Relaxed point defects in Yb6Cu22Zn (Immm)

Each is one defect in a periodic cell, named by the atoms that it adds and removes. Nearby atoms may have rearranged, and its site needn't be the most stable one. Unless it was free, the lattice is the bulk crystal's, which may come from another functional.

One interstitial H atom (Cu22HYb6Zn), relaxed in r2SCAN with the lattice free:
30
Lattice="0 0 12.0301 -8.4692 0 -24.0603 -12.7039 -4.2438 -30.0753" pbc="T T T"
Cu -16.917 -2.976 -38.195
Cu -16.917 -2.976 -33.985
Cu -14.8 -2.123 -33.083
Yb -14.451 -2.438 -30.075
Cu -14.8 -2.123 -27.068
Cu -12.682 -2.191 -25.548
Yb -10.216 -1.809 -24.06
Cu -12.682 -2.191 -22.573
Yb -8.448 -0.002 -21.557
Cu -10.565 -2.123 -21.053
Cu -8.448 -2.056 -19.533
Yb -10.914 -2.438 -18.045
Cu -8.448 -0.002 -18.045
Cu -8.448 -2.056 -16.558
Cu -6.382 -0.002 -16.554
Cu -10.565 -2.123 -15.038
Yb -8.448 -0.002 -14.533
Cu -5.494 -0.002 -14.138
Yb -6.679 -1.809 -12.03
H -8.448 -0.002 -12.03
Cu -5.494 -0.002 -9.923
Cu -4.213 -1.271 -8.12
Cu -6.382 -0.002 -7.506
Cu -4.213 -0.002 -6.015
Cu -2.044 -0.002 -4.524
Cu -4.213 -1.271 -3.91
Cu -2.932 -0.002 -2.108
Zn -4.213 -0.002 0
Cu -2.932 -0.002 2.108
Cu -2.044 -0.002 4.524
